Relaxed structures from a DFT study of interstitial Si at the Si core of the basal 90° Shockley partial in SiC (P63mc)

They can include metastable forms and reference structures, such as a clean host or a free molecule. Learned potentials proposed many of the starting structures, and made any amorphous part.

The defect in the dipole's cell (C448Si449, charge +1, net moment 1 μB), relaxed in r2SCAN:
897
Lattice="19.5527 -20.1928 -1.5565 17.7566 20.1928 1.5522 0 0 12.3107" pbc="T T T"
Si 8.976 -2.387 -0.182
C 8.892 -5.504 -0.062
C 17.576 -17.968 -0.002
Si 19.371 -17.343 0.001
C 19.452 -15.451 -0.004
Si 15.939 -14.797 -0.003
Si 21.243 -14.825 -0.005
C 15.968 -12.908 -0.006
C 21.282 -12.922 -0.008
Si 14.205 -12.276 -0.011
Si 19.511 -12.289 -0.007
Si 24.853 -12.313 -0.015
C 14.204 -10.405 -0.012
C 19.52 -10.397 -0.008
C 24.867 -10.401 -0.01
Si 12.429 -9.791 -0.017
Si 17.742 -9.768 -0.009
Si 23.087 -9.755 -0.009
Si 28.44 -9.78 -0.008
C 12.412 -7.918 -0.02
C 17.72 -7.876 -0.009
C 28.458 -7.858 0.003
C 23.083 -7.838 -0.007
Si 8.885 -7.351 -0.037
Si 14.171 -7.284 -0.012
Si 19.488 -7.242 -0.007
Si 24.869 -7.193 -0.008
Si 30.255 -7.241 0.003
C 14.129 -5.408 -0.007
C 19.432 -5.352 -0.005
C 24.849 -5.265 -0.007
C 30.299 -5.336 0.012
Si 10.646 -4.888 -0.018
Si 5.415 -4.811 -0.019
Si 15.872 -4.75 -0.004
Si 21.194 -4.707 -0.004
Si 32.119 -4.721 0.011
Si 26.654 -4.613 0.027
C 10.654 -3.058 -0.007
C 5.497 -2.926 -0.015
C 15.769 -2.858 0.004
C 21.053 -2.812 0.008
C 32.245 -2.818 0.03
Si 13.984 -2.256 0.006
Si 3.799 -2.238 0.017
Si 19.24 -2.197 0.006
Si 30.494 -2.164 0.045
Si 24.666 -2.097 -0.007
C 13.78 -0.368 0.031
C 19.023 -0.312 0.012
C 30.713 -0.264 0.029
C 36.006 -0.307 0.015
Si 0.501 0.321 0.026
C 26.645 -2.645 0.13
C 4.06 -0.346 0.08
Si 5.936 0.243 0.129
Si 11.986 0.226 0.074
Si 27.326 0.554 0.46
Si 9.403 0.202 1.205
C 8.075 -3.027 1.365
Si 25.114 0.532 1.38
C 8.964 2.092 1.417
C 20.235 -17.98 1.543
C 22.119 -15.466 1.536
C 16.808 -15.433 1.535
Si 23.92 -14.852 1.527
Si 18.587 -14.807 1.535
C 13.324 -12.882 1.53
C 18.623 -12.913 1.532
C 23.953 -12.94 1.526
Si 16.858 -12.281 1.53
Si 22.179 -12.295 1.53
C 11.549 -10.407 1.523
C 16.86 -10.399 1.529
C 22.193 -10.393 1.53
C 27.541 -10.418 1.528
Si 9.773 -9.802 1.517
Si 15.085 -9.776 1.527
Si 20.41 -9.761 1.531
Si 25.763 -9.758 1.528
C 9.766 -7.941 1.509
C 15.063 -7.895 1.526
C 20.395 -7.859 1.531
C 25.769 -7.83 1.532
Si 11.53 -7.325 1.525
Si 16.824 -7.258 1.53
Si 22.172 -7.222 1.532
Si 27.561 -7.202 1.537
C 6.261 -5.454 1.518
C 11.51 -5.465 1.53
C 16.771 -5.373 1.534
C 22.127 -5.323 1.532
C 27.576 -5.277 1.547
Si 8.033 -4.876 1.458
Si 13.241 -4.789 1.531
Si 18.523 -4.727 1.536
Si 23.903 -4.667 1.53
Si 29.409 -4.681 1.549
C 2.9 -2.871 1.547
C 13.165 -2.899 1.543
C 18.4 -2.834 1.544
C 23.793 -2.767 1.523
Si 6.377 -2.358 1.53
Si 11.394 -2.313 1.528
Si 16.599 -2.218 1.547
Si 21.937 -2.17 1.529
C 21.693 -0.287 1.525
Si 19.883 0.332 1.539
C 19.716 2.224 1.538
C 24.914 2.381 1.525
Si 10.748 2.753 1.518
Si 16.143 2.821 1.547
Si 21.455 2.873 1.531
C 5.247 4.696 1.541
C 10.685 4.655 1.534
C 16.062 4.711 1.543
C 21.388 4.756 1.535
Si 7.055 5.304 1.513
Si 12.466 5.31 1.541
Si 17.829 5.357 1.54
Si 23.136 5.417 1.535
Si 28.422 5.464 1.542
C 7.077 7.225 1.531
C 12.444 7.219 1.543
C 17.796 7.251 1.541
C 23.114 7.291 1.536
C 28.424 7.324 1.54
Si 10.656 7.843 1.542
Si 16.011 7.867 1.544
Si 21.337 7.895 1.538
Si 26.648 7.921 1.533
C 10.664 9.759 1.548
C 16.01 9.761 1.547
C 21.33 9.77 1.54
C 26.644 9.779 1.53
Si 14.234 10.393 1.549
Si 19.559 10.398 1.544
Si 24.868 10.388 1.535
C 19.577 12.287 1.548
C 24.868 12.253 1.534
Si 21.352 12.901 1.544
C 21.396 14.781 1.547
C 29.493 -2.776 1.567
Si 33.164 -2.187 1.564
C 11.152 -0.424 1.595
C 1.352 -0.318 1.562
C 16.381 -0.333 1.567
C 33.368 -0.289 1.556
Si 3.158 0.302 1.576
Si 14.56 0.283 1.588
Si 35.173 0.333 1.556
Si 29.985 0.392 1.596
C 3.354 2.194 1.558
C 14.374 2.175 1.553
C 30.088 2.285 1.564
Si 5.182 2.795 1.55
Si 31.864 2.894 1.555
Si 26.644 3.026 1.56
C 31.919 4.776 1.55
C 26.656 4.865 1.556
C 14.261 12.3 1.555
Si 16.049 12.923 1.554
C 16.109 14.819 1.56
Si 17.905 15.447 1.557
C 18.019 17.344 1.566
Si 16.274 17.989 1.569
Si 27.696 -2.109 1.654
C 6.747 -0.523 1.764
C 28.242 -0.25 1.84
C 8.277 -0.528 2.477
Si 8.81 -2.358 2.909
Si 8.884 -7.338 3.044
C 8.881 -5.479 3.021
Si 24.681 -2.112 3.041
C 24.403 -0.224 2.991
Si 22.551 0.367 3.038
Si 7.94 2.716 2.976
C 7.952 4.638 3.03
C 17.585 -17.964 3.079
Si 19.375 -17.339 3.08
C 19.454 -15.447 3.075
Si 15.957 -14.776 3.074
Si 21.243 -14.822 3.073
C 15.978 -12.895 3.072
C 21.282 -12.919 3.069
Si 14.211 -12.272 3.069
Si 19.512 -12.287 3.071
Si 24.855 -12.314 3.063
C 14.207 -10.403 3.067
C 19.521 -10.395 3.07
C 24.868 -10.399 3.067
Si 12.432 -9.793 3.063
Si 17.742 -9.767 3.07
Si 23.086 -9.756 3.07
Si 28.438 -9.773 3.068
C 12.418 -7.927 3.059
C 17.721 -7.874 3.07
C 23.08 -7.843 3.071
C 28.453 -7.842 3.076
Si 14.173 -7.285 3.064
Si 19.491 -7.241 3.071
Si 24.863 -7.201 3.071
Si 30.249 -7.224 3.085
C 14.132 -5.409 3.066
C 19.438 -5.35 3.073
C 24.838 -5.286 3.071
C 30.284 -5.302 3.099
Si 5.415 -4.816 3.068
Si 10.62 -4.832 3.05
Si 15.871 -4.749 3.072
Si 21.204 -4.704 3.072
Si 32.109 -4.708 3.089
Si 26.633 -4.642 3.071
C 5.502 -2.94 3.077
C 10.576 -2.938 3.058
C 15.761 -2.857 3.08
C 21.086 -2.809 3.072
C 32.207 -2.802 3.103
C 26.576 -2.712 3.063
Si 13.972 -2.25 3.087
Si 3.793 -2.248 3.088
Si 19.26 -2.199 3.076
Si 30.436 -2.121 3.112
C 13.69 -0.369 3.142
C 3.974 -0.35 3.12
C 19.054 -0.314 3.078
C 36.025 -0.305 3.095
C 30.796 -0.232 3.128
Si 0.52 0.321 3.107
Si 17.242 0.311 3.089
Si 32.58 0.367 3.11
C 6.067 2.13 3.074
C 11.657 2.117 3.089
C 17.064 2.204 3.082
C 22.346 2.253 3.069
C 32.718 2.257 3.093
C 27.528 2.395 3.113
Si 2.49 2.831 3.101
Si 13.446 2.779 3.091
Si 18.815 2.845 3.075
Si 24.059 2.938 3.073
Si 34.496 2.872 3.09
Si 29.295 3.009 3.089
C 13.373 4.677 3.082
C 18.734 4.732 3.076
C 24.022 4.809 3.078
C 29.297 4.854 3.082
Si 9.757 5.273 3.068
Si 15.151 5.332 3.082
Si 20.491 5.379 3.073
Si 31.073 5.441 3.086
Si 25.766 5.473 3.079
C 9.757 7.201 3.079
C 15.122 7.235 3.083
C 20.46 7.266 3.076
C 25.762 7.329 3.075
Si 7.977 7.855 3.074
Si 13.334 7.852 3.084
Si 18.68 7.88 3.079
Si 23.986 7.918 3.074
Si 29.31 7.926 3.078
C 13.338 9.757 3.088
C 18.674 9.766 3.082
C 23.982 9.779 3.074
Si 11.561 10.401 3.09
Si 16.902 10.396 3.085
Si 22.21 10.397 3.078
C 11.586 12.32 3.101
C 16.927 12.293 3.09
C 22.22 12.275 3.081
Si 13.382 12.934 3.098
Si 18.707 12.917 3.088
Si 23.993 12.872 3.073
C 13.437 14.835 3.107
C 18.764 14.806 3.093
Si 20.549 15.428 3.089
Si 15.245 15.458 3.103
C 15.363 17.358 3.114
Si 18.927 17.978 3.105
Si 5.768 0.24 3.153
Si 11.814 0.217 3.19
Si 27.778 0.595 3.36
Si 8.339 0.212 4.298
C 8.061 -3.007 4.499
C 8.793 2.079 4.507
C 20.23 -17.979 4.622
Si 22.038 -17.359 4.621
C 22.117 -15.465 4.611
C 16.808 -15.433 4.615
Si 23.918 -14.851 4.603
Si 18.587 -14.808 4.615
C 13.324 -12.881 4.608
C 18.623 -12.913 4.611
C 23.952 -12.939 4.602
Si 16.858 -12.28 4.612
Si 22.178 -12.296 4.608
C 11.549 -10.409 4.602
C 16.86 -10.398 4.61
C 22.192 -10.394 4.609
C 27.54 -10.418 4.602
Si 9.773 -9.804 4.595
Si 15.084 -9.776 4.607
Si 20.41 -9.76 4.61
Si 25.763 -9.758 4.607
C 9.766 -7.943 4.583
C 15.062 -7.893 4.606
C 20.396 -7.858 4.61
C 25.767 -7.83 4.611
Si 11.529 -7.322 4.59
Si 16.823 -7.258 4.609
Si 22.173 -7.22 4.611
Si 27.556 -7.196 4.613
C 6.261 -5.461 4.6
C 11.508 -5.46 4.583
C 16.77 -5.373 4.61
C 22.131 -5.318 4.611
C 27.552 -5.26 4.621
Si 8.024 -4.867 4.558
Si 13.247 -4.8 4.605
Si 18.523 -4.727 4.61
Si 23.911 -4.661 4.612
Si 29.359 -4.625 4.622
C 2.903 -2.865 4.63
C 13.179 -2.921 4.615
C 18.4 -2.835 4.608
C 23.82 -2.748 4.607
C 29.364 -2.629 4.629
Si 11.413 -2.366 4.628
Si 6.381 -2.299 4.614
Si 16.601 -2.219 4.615
Si 21.951 -2.168 4.606
Si 33.174 -2.182 4.625
Si 27.381 -2.101 4.614
C 16.395 -0.333 4.621
C 21.728 -0.284 4.594
C 26.816 -0.259 4.638
C 33.406 -0.286 4.636
Si 14.586 0.285 4.64
Si 19.897 0.333 4.608
Si 35.191 0.337 4.635
Si 25.092 0.418 4.597
Si 30.031 0.57 4.634
C 3.367 2.188 4.644
C 14.391 2.178 4.623
C 19.713 2.223 4.613
C 24.949 2.31 4.608
C 30.161 2.415 4.628
Si 10.679 2.681 4.602
Si 5.202 2.781 4.635
Si 16.152 2.824 4.619
Si 21.449 2.872 4.606
Si 26.645 3.033 4.612
Si 31.917 2.951 4.63
C 10.652 4.615 4.613
C 5.254 4.686 4.621
C 16.066 4.713 4.618
C 21.384 4.757 4.609
C 31.946 4.816 4.626
C 26.65 4.871 4.614
Si 7.062 5.29 4.592
Si 12.449 5.29 4.618
Si 17.832 5.358 4.615
Si 23.127 5.43 4.605
Si 28.421 5.471 4.62
C 7.079 7.217 4.609
C 12.435 7.209 4.621
C 17.798 7.252 4.618
C 23.109 7.301 4.61
C 28.423 7.329 4.618
Si 10.652 7.844 4.619
Si 16.013 7.867 4.62
Si 21.334 7.898 4.614
Si 26.647 7.931 4.613
C 10.661 9.761 4.625
C 16.012 9.761 4.624
C 21.327 9.773 4.617
C 26.643 9.784 4.609
Si 14.236 10.394 4.626
Si 19.558 10.399 4.621
Si 24.867 10.393 4.612
C 14.265 12.299 4.633
C 19.576 12.287 4.626
C 24.869 12.26 4.611
Si 16.053 12.923 4.631
Si 21.35 12.901 4.622
C 16.115 14.817 4.637
C 21.395 14.78 4.626
Si 17.909 15.448 4.635
C 18.028 17.345 4.644
Si 16.287 17.99 4.647
C 6.595 -0.403 4.694
C 1.364 -0.317 4.659
Si 3.185 0.298 4.679
C 11.021 -0.537 4.838
C 9.481 -0.556 5.517
Si 27.772 0.619 5.896
Si 8.976 -2.387 5.974
C 15.969 -12.907 6.149
C 21.282 -12.923 6.148
Si 14.205 -12.277 6.15
Si 19.511 -12.289 6.15
Si 24.853 -12.314 6.14
C 14.204 -10.405 6.146
C 19.52 -10.397 6.148
C 24.866 -10.401 6.145
Si 12.429 -9.791 6.142
Si 17.742 -9.768 6.149
Si 23.085 -9.757 6.148
Si 28.44 -9.778 6.14
C 12.412 -7.918 6.137
C 17.72 -7.875 6.148
C 28.456 -7.853 6.143
C 23.079 -7.843 6.15
Si 8.885 -7.351 6.12
Si 14.171 -7.284 6.145
Si 19.489 -7.242 6.149
Si 30.249 -7.225 6.143
C 8.892 -5.504 6.094
C 14.13 -5.408 6.148
C 19.433 -5.352 6.149
C 30.284 -5.303 6.141
Si 10.646 -4.888 6.138
Si 5.415 -4.811 6.138
Si 21.196 -4.705 6.147
C 10.653 -3.058 6.149
C 5.497 -2.926 6.142
C 21.058 -2.809 6.129
C 32.225 -2.804 6.144
Si 19.244 -2.197 6.142
Si 30.47 -2.121 6.137
C 19.035 -0.311 6.142
C 11.684 2.118 6.144
C 22.332 2.26 6.144
C 27.522 2.412 6.119
Si 7.951 2.72 6.095
Si 24.038 2.96 6.127
C 7.956 4.641 6.13
C 24.015 4.824 6.134
Si 9.757 5.277 6.148
Si 20.489 5.383 6.148
Si 25.763 5.476 6.146
Si 7.977 7.855 6.15
Si 23.986 7.918 6.15
C 17.573 -17.969 6.164
Si 19.369 -17.344 6.162
C 19.451 -15.451 6.155
Si 15.94 -14.795 6.152
Si 21.242 -14.825 6.152
Si 24.862 -7.2 6.152
C 24.837 -5.278 6.158
Si 15.872 -4.75 6.15
Si 32.111 -4.708 6.152
Si 26.637 -4.639 6.175
C 15.769 -2.859 6.156
C 26.585 -2.709 6.17
Si 13.984 -2.256 6.16
Si 3.799 -2.238 6.174
Si 24.661 -2.106 6.18
C 13.779 -0.369 6.183
C 4.059 -0.345 6.237
C 36.011 -0.304 6.182
C 24.334 -0.225 6.167
C 30.789 -0.228 6.153
Si 11.986 0.226 6.228
Si 0.504 0.322 6.188
Si 17.225 0.312 6.16
Si 22.511 0.37 6.154
Si 32.575 0.37 6.161
C 6.098 2.139 6.19
C 17.056 2.204 6.159
C 32.719 2.259 6.169
Si 13.459 2.791 6.154
Si 18.809 2.846 6.152
Si 34.496 2.872 6.172
Si 29.295 3.014 6.163
C 13.378 4.684 6.157
C 18.732 4.733 6.153
C 29.297 4.857 6.163
Si 15.155 5.336 6.156
Si 31.074 5.442 6.163
C 9.758 7.203 6.156
C 15.124 7.236 6.158
C 20.459 7.269 6.152
C 25.762 7.332 6.15
Si 13.334 7.851 6.158
Si 18.679 7.881 6.157
Si 29.31 7.926 6.159
C 13.339 9.756 6.163
C 18.674 9.766 6.161
C 23.982 9.78 6.151
Si 11.561 10.4 6.164
Si 16.902 10.396 6.164
Si 22.21 10.397 6.156
C 11.588 12.319 6.169
C 16.927 12.294 6.169
C 22.219 12.274 6.159
Si 13.383 12.935 6.171
Si 18.707 12.917 6.167
Si 23.993 12.869 6.153
C 13.439 14.836 6.176
C 18.765 14.807 6.172
Si 20.549 15.431 6.169
Si 15.247 15.457 6.176
C 15.369 17.356 6.18
Si 18.929 17.979 6.187
Si 5.935 0.243 6.285
C 28.262 -0.186 7.436
Si 9.404 0.202 7.36
C 8.075 -3.028 7.521
Si 27.836 -2.018 7.48
Si 8.033 -4.876 7.614
C 8.965 2.093 7.572
C 20.231 -17.982 7.702
C 22.117 -15.468 7.692
C 16.794 -15.443 7.692
Si 23.919 -14.853 7.683
Si 18.578 -14.813 7.692
C 13.318 -12.9 7.685
C 18.619 -12.917 7.688
C 23.952 -12.941 7.681
Si 16.852 -12.288 7.689
Si 22.177 -12.298 7.686
C 11.549 -10.414 7.681
C 16.858 -10.404 7.687
C 22.19 -10.397 7.685
C 27.542 -10.417 7.681
Si 9.773 -9.807 7.675
Si 15.084 -9.779 7.685
Si 20.408 -9.764 7.687
Si 25.763 -9.763 7.683
C 9.766 -7.944 7.665
C 15.063 -7.897 7.683
C 20.391 -7.863 7.688
C 25.768 -7.839 7.688
Si 11.531 -7.326 7.681
Si 16.823 -7.258 7.686
Si 22.166 -7.227 7.688
Si 27.565 -7.22 7.683
C 6.261 -5.456 7.674
C 11.51 -5.466 7.685
C 16.771 -5.373 7.689
C 22.115 -5.329 7.689
C 27.585 -5.309 7.682
Si 13.242 -4.789 7.686
Si 18.523 -4.726 7.688
Si 23.886 -4.671 7.695
Si 29.41 -4.68 7.693
C 2.899 -2.871 7.704
C 13.166 -2.899 7.698
C 18.403 -2.831 7.688
C 23.709 -2.768 7.662
C 29.549 -2.774 7.669
Si 6.377 -2.358 7.686
Si 11.395 -2.312 7.683
Si 16.601 -2.217 7.697
Si 21.883 -2.166 7.668
Si 33.148 -2.185 7.704
C 11.153 -0.423 7.75
C 1.351 -0.318 7.723
C 16.382 -0.331 7.712
C 21.644 -0.279 7.671
C 33.345 -0.287 7.727
Si 3.158 0.302 7.734
Si 14.561 0.283 7.739
Si 19.856 0.336 7.681
Si 35.162 0.334 7.722
Si 29.986 0.42 7.693
Si 25.003 0.567 7.728
C 3.353 2.193 7.716
C 14.375 2.176 7.706
C 19.702 2.228 7.689
C 30.096 2.297 7.69
C 24.876 2.425 7.671
Si 5.182 2.795 7.706
Si 10.749 2.753 7.673
Si 16.143 2.821 7.699
Si 21.437 2.888 7.682
Si 31.868 2.9 7.704
Si 26.626 3.036 7.661
C 5.247 4.696 7.697
C 10.685 4.655 7.689
C 16.062 4.711 7.696
C 21.382 4.766 7.685
C 31.921 4.78 7.701
C 26.651 4.872 7.675
Si 7.055 5.304 7.668
Si 12.467 5.31 7.696
Si 17.83 5.357 7.693
Si 23.131 5.423 7.685
Si 28.42 5.463 7.702
C 7.076 7.225 7.686
C 12.444 7.219 7.698
C 17.797 7.251 7.696
C 23.113 7.296 7.689
C 28.424 7.323 7.697
Si 10.656 7.843 7.696
Si 16.012 7.867 7.698
Si 21.336 7.896 7.692
Si 26.648 7.921 7.694
C 10.663 9.759 7.7
C 16.01 9.761 7.702
C 21.329 9.77 7.695
C 26.644 9.779 7.689
Si 14.234 10.394 7.703
Si 19.559 10.398 7.699
Si 24.867 10.388 7.691
C 14.262 12.301 7.709
C 19.577 12.287 7.704
C 24.868 12.253 7.69
Si 16.051 12.924 7.709
Si 21.352 12.901 7.7
C 16.111 14.819 7.714
C 21.396 14.781 7.704
Si 17.906 15.447 7.713
C 18.021 17.345 7.722
Si 16.277 17.991 7.724
C 6.747 -0.523 7.92
C 8.278 -0.528 8.632
Si 27.11 0.569 8.658
Si 8.811 -2.358 9.064
Si 7.94 2.716 9.132
C 17.565 -17.972 9.235
Si 19.363 -17.345 9.236
C 19.447 -15.453 9.231
Si 15.929 -14.804 9.23
Si 21.238 -14.825 9.228
C 15.965 -12.915 9.227
C 21.28 -12.922 9.225
Si 14.202 -12.285 9.225
Si 19.509 -12.291 9.227
Si 24.855 -12.316 9.218
C 14.205 -10.412 9.222
C 19.519 -10.399 9.226
C 24.868 -10.403 9.223
Si 12.432 -9.797 9.218
Si 17.741 -9.77 9.225
Si 23.082 -9.763 9.225
Si 28.439 -9.777 9.223
C 12.419 -7.93 9.214
C 17.719 -7.877 9.225
C 23.072 -7.855 9.226
C 28.454 -7.85 9.232
Si 8.885 -7.339 9.199
Si 14.173 -7.286 9.219
Si 19.488 -7.243 9.227
Si 24.852 -7.219 9.227
Si 30.251 -7.235 9.231
C 8.881 -5.48 9.176
C 14.132 -5.409 9.221
C 19.431 -5.352 9.228
C 24.819 -5.314 9.229
C 30.292 -5.324 9.238
Si 5.415 -4.817 9.223
Si 10.62 -4.832 9.206
Si 26.648 -4.754 9.235
Si 15.872 -4.748 9.228
Si 21.193 -4.706 9.228
Si 32.11 -4.713 9.238
C 5.502 -2.94 9.233
C 10.577 -2.938 9.214
C 15.766 -2.854 9.234
C 21.062 -2.808 9.228
C 32.214 -2.807 9.246
Si 3.793 -2.248 9.243
Si 13.975 -2.249 9.242
Si 19.243 -2.194 9.231
Si 24.394 -2.001 9.214
C 19.027 -0.308 9.228
C 24.14 -0.159 9.211
Si 17.229 0.313 9.241
Si 22.403 0.407 9.226
C 6.068 2.13 9.229
C 11.658 2.117 9.244
C 17.057 2.206 9.237
C 22.302 2.286 9.227
C 27.483 2.354 9.153
Si 13.447 2.779 9.246
Si 18.807 2.849 9.231
Si 29.238 2.93 9.222
Si 24.027 2.964 9.229
C 7.952 4.638 9.185
C 13.374 4.677 9.237
C 18.732 4.734 9.232
C 24.012 4.823 9.234
C 29.283 4.804 9.233
Si 9.757 5.273 9.223
Si 15.152 5.332 9.237
Si 20.489 5.384 9.229
Si 25.774 5.442 9.236
Si 31.053 5.414 9.24
C 9.758 7.201 9.234
C 15.122 7.235 9.238
C 20.46 7.269 9.232
C 25.768 7.308 9.233
Si 7.978 7.855 9.228
Si 13.334 7.852 9.239
Si 18.68 7.881 9.234
Si 23.99 7.908 9.231
Si 29.308 7.917 9.237
C 13.337 9.758 9.242
C 18.674 9.766 9.238
C 23.985 9.772 9.23
Si 11.56 10.403 9.239
Si 16.901 10.396 9.241
Si 22.212 10.394 9.234
C 11.582 12.325 9.242
C 16.926 12.294 9.246
C 22.221 12.272 9.237
Si 13.379 12.938 9.246
Si 18.706 12.917 9.244
Si 23.994 12.87 9.229
C 18.764 14.806 9.249
Si 20.548 15.428 9.246
Si 26.604 -2.432 9.272
Si 30.444 -2.154 9.255
C 3.976 -0.35 9.276
C 13.693 -0.368 9.297
C 30.65 -0.254 9.287
C 36.01 -0.307 9.257
Si 5.769 0.24 9.308
Si 11.816 0.217 9.345
Si 0.512 0.319 9.266
Si 32.494 0.353 9.271
C 32.677 2.24 9.252
Si 2.488 2.829 9.258
Si 34.469 2.861 9.251
C 13.432 14.84 9.251
Si 15.241 15.46 9.252
C 15.352 17.361 9.259
Si 18.925 17.978 9.261
C 26.796 -0.087 10.32
Si 8.34 0.212 10.453
Si 9.774 -9.808 10.748
C 9.767 -7.946 10.737
Si 11.529 -7.323 10.744
C 11.508 -5.46 10.738
Si 8.024 -4.868 10.713
C 8.061 -3.008 10.654
Si 25.039 0.453 10.703
C 8.794 2.079 10.662
Si 7.062 5.29 10.747
C 20.228 -17.981 10.773
Si 22.037 -17.36 10.774
C 22.116 -15.466 10.765
C 16.795 -15.443 10.769
Si 23.918 -14.852 10.758
Si 18.579 -14.813 10.769
C 13.319 -12.898 10.764
C 18.619 -12.917 10.766
C 23.952 -12.94 10.757
Si 16.852 -12.288 10.765
Si 22.177 -12.297 10.763
C 11.549 -10.415 10.755
C 16.858 -10.404 10.763
C 22.191 -10.396 10.765
C 27.542 -10.419 10.76
Si 15.084 -9.778 10.76
Si 20.409 -9.763 10.765
Si 25.763 -9.762 10.763
C 15.062 -7.895 10.76
C 20.392 -7.862 10.765
C 25.769 -7.837 10.767
Si 16.823 -7.258 10.763
Si 22.168 -7.225 10.765
Si 27.563 -7.213 10.782
C 6.262 -5.462 10.754
C 16.769 -5.373 10.766
C 22.121 -5.325 10.767
C 27.58 -5.29 10.802
Si 13.248 -4.799 10.76
Si 18.521 -4.726 10.768
Si 23.895 -4.665 10.763
Si 29.41 -4.687 10.788
C 2.901 -2.866 10.784
C 13.181 -2.92 10.77
C 18.401 -2.832 10.772
C 23.731 -2.76 10.791
C 29.553 -2.783 10.835
Si 11.415 -2.366 10.783
Si 6.382 -2.299 10.768
Si 16.601 -2.217 10.775
Si 21.887 -2.164 10.785
Si 33.156 -2.191 10.788
C 6.596 -0.403 10.849
C 1.364 -0.319 10.812
C 16.394 -0.331 10.782
C 21.622 -0.282 10.767
C 33.35 -0.295 10.792
Si 3.184 0.297 10.833
Si 14.586 0.285 10.798
Si 19.843 0.335 10.777
Si 35.157 0.331 10.79
Si 29.808 0.415 10.846
C 3.367 2.187 10.799
C 14.39 2.178 10.78
C 19.697 2.228 10.774
C 24.912 2.329 10.753
C 30.041 2.286 10.788
Si 10.68 2.681 10.757
Si 5.202 2.781 10.79
Si 16.15 2.824 10.777
Si 21.433 2.888 10.771
Si 26.656 2.92 10.762
Si 31.83 2.885 10.787
C 10.653 4.615 10.768
C 5.254 4.685 10.776
C 16.066 4.713 10.775
C 21.38 4.767 10.772
C 26.662 4.799 10.769
C 31.907 4.767 10.782
Si 12.45 5.29 10.773
Si 17.832 5.359 10.773
Si 23.128 5.429 10.769
Si 28.419 5.43 10.775
C 7.079 7.217 10.764
C 12.436 7.209 10.776
C 17.798 7.252 10.774
C 23.11 7.299 10.77
C 28.423 7.301 10.773
Si 10.654 7.844 10.773
Si 16.013 7.867 10.776
Si 21.334 7.897 10.772
Si 26.651 7.913 10.769
C 10.663 9.761 10.778
C 16.01 9.762 10.779
C 21.328 9.771 10.773
C 26.645 9.772 10.765
Si 14.234 10.395 10.78
Si 19.558 10.398 10.777
Si 24.87 10.386 10.768
C 14.261 12.302 10.785
C 19.576 12.287 10.782
C 24.87 12.255 10.766
Si 16.049 12.925 10.785
Si 21.351 12.899 10.778
C 16.109 14.82 10.79
C 21.395 14.779 10.781
Si 17.905 15.448 10.79
C 18.019 17.347 10.798
Si 16.273 17.99 10.801
C 11.023 -0.536 10.994
Si 27.824 -2.046 11.087
C 28.004 -0.196 11.211
C 9.482 -0.557 11.672
C 24.266 -0.242 12.243
Si 17.219 0.312 12.33
Si 22.481 0.364 12.279
Si 32.519 0.351 12.329
C 6.099 2.139 12.345
C 11.684 2.118 12.3
C 17.055 2.204 12.32
C 32.682 2.24 12.323
C 22.334 2.257 12.297
Si 7.952 2.72 12.25
Si 13.459 2.791 12.311
Si 18.807 2.847 12.315
Si 29.244 2.948 12.338
Si 34.472 2.861 12.324
Si 24.048 2.952 12.29
C 7.956 4.642 12.285
C 13.378 4.684 12.313
C 18.732 4.733 12.313
C 24.019 4.814 12.3
C 29.287 4.814 12.324
Si 9.758 5.277 12.303
Si 15.155 5.335 12.312
Si 20.488 5.383 12.311
Si 25.779 5.438 12.304
Si 31.056 5.418 12.32
C 9.759 7.204 12.311
C 15.124 7.236 12.314
C 20.459 7.269 12.311
C 25.769 7.305 12.305
Si 7.978 7.854 12.306
Si 13.335 7.851 12.314
Si 18.679 7.881 12.314
Si 23.992 7.907 12.307
Si 29.308 7.916 12.31
C 13.339 9.756 12.318
C 18.673 9.766 12.316
C 23.986 9.772 12.308
Si 11.562 10.398 12.319
Si 16.901 10.396 12.319
Si 22.212 10.393 12.312
C 11.586 12.315 12.326
C 16.925 12.295 12.323
C 22.221 12.271 12.314
Si 13.381 12.934 12.326
Si 18.706 12.917 12.321
Si 23.994 12.867 12.308
C 13.436 14.835 12.332
C 18.763 14.808 12.326
Si 20.548 15.43 12.324
Si 15.243 15.458 12.332
C 15.357 17.357 12.339
Si 18.925 17.978 12.341
C 27.49 2.373 12.371
